Relaxed surfaces of Lu2Y2C3 (I213)

Miller indices refer to the conventional cell with roughly a = 7.7 Å. A slab's termination, or an adsorbate's site, needn't be the most stable one. Unless it was free, the lattice is the bulk crystal's, which may come from another functional.

A (100) slab (18 C, 12 Lu and 12 Y atoms), relaxed in r2SCAN with the first 16 atoms held:
42
Lattice="7.7573 0 0 0 7.7573 0 0 0 26.936" pbc="T T F"
C 0.886 0 11.529
C 6.872 3.879 11.529
Y 1.586 5.465 11.882
Y 6.171 6.171 11.882
C 3.879 5.818 12.582
Lu 3.551 0.327 13.141
Lu 4.206 3.551 13.141
C 5.818 0.886 13.468
C 1.939 2.993 13.468
Lu 0.327 0.327 13.795
Lu 7.43 3.551 13.795
C 0 5.818 14.354
Y 2.292 5.465 15.054
Y 5.465 6.171 15.054
C 2.993 0 15.407
C 4.764 3.879 15.407
Y 5.63 1.242 7.976
Y 2.131 2.63 7.977
C 0.002 1.938 8.798
Lu 7.361 4.188 9.3
Lu 0.399 7.446 9.3
C 3.884 1.941 9.591
C 1.898 4.616 9.562
C 5.859 7.016 9.56
Lu 4.14 4.201 10.006
Lu 3.618 7.439 10.006
C 3.879 1.944 11.083
Y 6.184 1.592 11.171
Y 1.573 2.289 11.172
Y 5.452 1.592 15.765
Y 2.305 2.289 15.764
C 0 1.944 15.853
Lu 7.496 4.201 16.93
Lu 0.26 7.439 16.93
C 7.752 1.941 17.345
C 1.981 4.616 17.374
C 5.777 7.016 17.376
Lu 4.275 4.188 17.636
Lu 3.48 7.446 17.636
C 3.877 1.938 18.138
Y 6.006 1.242 18.96
Y 1.748 2.63 18.959

A (100) slab (18 C, 12 Lu and 12 Y atoms), relaxed in r2SCAN with the first 14 atoms held:
42
Lattice="7.7573 0 0 0 7.7573 0 0 0 26.2353" pbc="T T F"
C 3.879 5.818 11.529
Lu 3.551 0.327 12.087
Lu 4.206 3.551 12.087
C 5.818 0.886 12.414
C 1.939 2.993 12.414
Lu 0.327 0.327 12.742
Lu 7.43 3.551 12.742
C 0 5.818 13.3
Y 2.292 5.465 14.001
Y 5.465 6.171 14.001
C 2.993 0 14.354
C 4.764 3.879 14.354
Y 5.465 1.586 14.707
Y 2.292 2.292 14.707
C 0 1.939 8.17
Lu 7.614 4.251 8.212
Lu 0.143 7.385 8.212
C 1.994 5.462 8.476
C 5.763 6.174 8.476
Lu 4.013 4.253 8.704
Lu 3.744 7.383 8.704
C 3.879 1.939 9.69
Y 6.215 1.722 10.044
Y 1.542 2.156 10.044
C 7.137 3.908 10.529
C 0.621 7.728 10.529
Y 1.588 5.512 10.797
Y 6.169 6.124 10.797
C 0 1.939 15.784
Lu 7.534 4.268 16.053
Lu 0.224 7.368 16.053
C 2.01 5.131 16.392
C 5.748 6.505 16.392
Lu 4.173 4.244 16.585
Lu 3.585 7.392 16.585
C 3.879 1.939 17.064
Y 6.185 1.843 17.975
Y 1.573 2.036 17.975
C 7.359 4.01 18.327
C 0.399 7.626 18.327
Y 1.534 5.56 18.654
Y 6.224 6.076 18.654

A (301) slab (30 C, 20 Lu and 20 Y atoms), relaxed in r2SCAN with the first 22 atoms held:
70
Lattice="7.7573 0 0 3.8787 12.2654 0 0 0 27.1591" pbc="T T F"
Lu 8.085 5.926 11.529
Y 10.05 12.042 11.496
Y 1.586 0.446 11.72
C 5.818 5.293 11.663
C 7.757 8.253 11.716
Lu 3.551 5.719 12.15
C 6.872 1.84 12.556
Lu 7.43 10.226 12.962
Y 1.586 3.233 13.393
C 3.879 7.692 13.396
C 9.697 10.653 13.45
Y 6.171 3.903 13.616
Lu 4.206 10.019 13.583
C 8.643 5.519 13.783
Y 6.171 7.136 13.95
Lu 4.206 1.02 13.982
C 1.939 0.386 14.116
C 3.879 3.346 14.169
Y 9.344 7.806 14.173
Lu 7.43 0.813 14.603
C 6.872 9.199 15.009
Lu 3.551 5.32 15.416
Lu 3.628 8.069 8.18
Y 5.57 1.199 8.369
Lu 7.917 7.654 8.65
C 5.8 8.822 8.711
Y 2.259 1.641 8.783
C 4.415 3.212 8.869
C 9.81 9.665 8.98
Y 2.311 4.829 9.073
Lu 4.17 10.858 9.117
Y 5.502 5.328 9.239
C 7.834 5.495 9.199
C 7.704 0.943 9.364
Lu 7.594 10.426 9.601
C 3.347 6.735 10.01
C 3.781 0.483 10.187
Lu 7.48 2.984 10.51
C 1.964 3.222 10.979
Y 5.457 8.188 10.981
Lu 4.221 2.66 11.07
Y 10.072 8.784 11.191
C 4.475 10.477 11.374
C 7.703 11.975 11.399
C 7.748 2.775 15.857
Y 9.366 10.618 15.878
C 5.738 5.978 15.962
Lu 7.933 5.117 16.086
Y 6.185 11.206 16.073
C 4.53 0.536 16.199
Y 2.29 2.263 16.412
Lu 4.241 8.29 16.448
Y 5.456 2.772 16.636
C 9.72 7.734 16.572
Lu 7.49 8.063 17.036
C 3.894 10.67 17.062
C 3.375 4.291 17.583
Lu 7.649 0.409 18.248
C 7.776 10.096 18.166
C 7.782 5.47 18.386
Y 5.456 5.75 18.383
Lu 4.211 0.157 18.472
Y 2.25 6.183 18.471
C 2.077 1.317 18.609
C 4.386 7.907 18.697
Y 10.117 9.447 18.75
C 5.786 2.171 18.899
Lu 7.866 3.315 18.917
Y 5.599 9.85 19.162
Lu 3.633 2.941 19.41

A (310) slab (30 C, 20 Lu and 20 Y atoms), relaxed in r2SCAN with the first 22 atoms held:
70
Lattice="7.7573 0 0 -3.8787 12.2654 0 0 0 27.1754" pbc="T T F"
Lu 7.43 1.02 11.529
Y 5.465 7.136 11.496
C 0 6.36 11.61
C -1.939 9.532 11.557
Lu 4.206 1.641 11.736
Y 2.292 6.913 12.166
C -0.886 3.066 12.556
Y -1.586 11.485 12.946
Lu 4.206 4.492 13.376
C 3.879 12.038 13.503
Lu -0.327 5.113 13.583
C 1.939 8.866 13.556
Y 1.586 11.262 13.616
C 4.764 6.746 13.783
Y 1.586 2.23 13.95
C 1.939 4.626 14.01
Lu -0.327 8.379 13.982
C 3.879 1.453 14.063
Lu 4.206 9 14.189
Y 6.171 2.007 14.619
C -0.886 10.426 15.009
Y 2.292 6.579 15.399
Y 2.192 9.212 8.067
Lu 0.381 2.564 8.403
Y -2.083 8.806 8.561
C 0.06 9.941 8.699
C 1.508 4.556 8.85
Lu 3.635 2.941 8.863
C 3.765 10.825 8.963
Y 1.703 12.137 9.021
Lu 3.488 6.026 9.137
C -1.987 6.589 9.096
C 6.004 2.222 9.309
Lu 0.342 6.556 9.304
Y -1.758 11.668 9.564
C 2.543 7.954 10.009
C 2.143 1.791 10.104
Y 6.153 4.272 10.489
Lu 0.371 9.471 10.919
C 3.882 4.564 11.047
Lu 3.509 9.988 11.088
Y 1.577 3.902 11.175
C 1.247 11.713 11.333
C 1.966 1.095 11.361
C 0.038 7.243 15.942
Lu -3.52 11.904 15.903
Lu 3.478 0.171 16.067
Y 5.583 6.309 16.096
C 5.796 3.853 16.22
C 1.215 1.784 16.257
Y 1.562 9.536 16.32
C 3.861 8.781 16.461
Lu 3.474 3.518 16.554
Lu 0.359 3.965 16.72
C 1.929 11.914 16.975
Y -1.68 9.235 17.07
C 2.495 5.569 17.607
C -1.957 11.331 18.143
Y 5.91 1.752 18.194
Lu 0.378 7.012 18.262
Lu 3.53 7.498 18.409
C -1.947 6.888 18.455
Y 1.606 1.385 18.622
C 3.698 2.645 18.662
C 1.515 9.101 18.663
Lu 3.408 10.731 18.669
C 0.072 3.539 18.934
Y 5.706 4.68 19.015
Lu 0.294 11.037 19.004
Y 2.174 4.3 19.556

A (321) slab (30 C, 20 Lu and 20 Y atoms), relaxed in r2SCAN with the first 24 atoms held:
70
Lattice="6.7181 0 0 -2.2394 16.7578 0 0 0 25.3461" pbc="T T F"
Y 3.155 7.726 10.763
C 6.11 0.163 11.143
Lu 2.05 15.46 11.476
C 2.848 2.83 11.796
Lu 4.29 4.694 11.813
C 2.848 10.422 11.943
C 1.631 6.336 12.033
Lu 0.567 12.568 11.988
Y 3.97 12.568 11.988
C 5.087 7.696 12.225
Y 0.916 4.081 12.554
Y 0.916 9.14 12.648
Lu 2.05 0.793 12.675
Y 5.395 1.742 12.836
C -0.608 14.449 12.788
C -0.608 10.935 13.217
Lu 4.29 9.475 13.55
C 2.848 13.603 13.87
Lu 4.29 15.467 13.887
C 5.087 4.437 14.017
C 3.87 0.351 14.106
Y -0.508 6.583 14.062
Lu 2.806 6.583 14.062
C 0.608 1.711 14.298
Lu 2.16 0.056 7.854
C 0.309 1.67 7.893
Y 1.511 8.232 7.946
Lu 4.906 7.289 7.954
C 1.13 2.688 8.068
C -1.423 15.022 8.109
Y 3.443 16.329 8.223
C 0.411 6.171 8.297
Y 5.773 4.18 8.498
Lu 4.266 13.015 8.505
Y 0.757 13.668 8.642
C 3.706 9.118 8.771
Lu 2.129 4.784 8.976
C 4.125 5.797 9.398
Lu 2.177 10.68 9.794
C 0.732 8.899 10.004
C -0.767 12.463 10.015
Y 4.123 1.854 10.053
C 2.669 13.58 10.128
C 0.557 16.654 10.089
Lu 0.813 1.81 10.241
Y -1.269 10.071 10.251
Lu -0.156 6.793 10.576
Y -1.299 15.155 10.598
C 6.079 3.494 10.817
Y 0.925 14.816 14.578
Y 3.18 3.039 14.689
Lu 2.094 11.506 14.742
Y -1.321 12.525 14.908
C 1.505 8.391 15.075
Lu -0.215 3.481 15.597
C 1.783 5.079 15.567
C 4.128 10.685 15.714
Lu -0.382 9.672 15.954
C -1.701 15.152 16.106
Y 1.82 0.412 16.219
Lu 5.045 0.563 16.167
C 5.133 7.341 16.163
C 0.732 12.621 16.206
C 4.53 2.811 16.555
Lu 3.933 5.158 16.684
Y 3.262 8.825 16.711
Y 2.944 13.924 16.777
Y 0.661 6.717 16.895
C 1.407 15.653 16.966
Lu -0.167 14.195 17.573
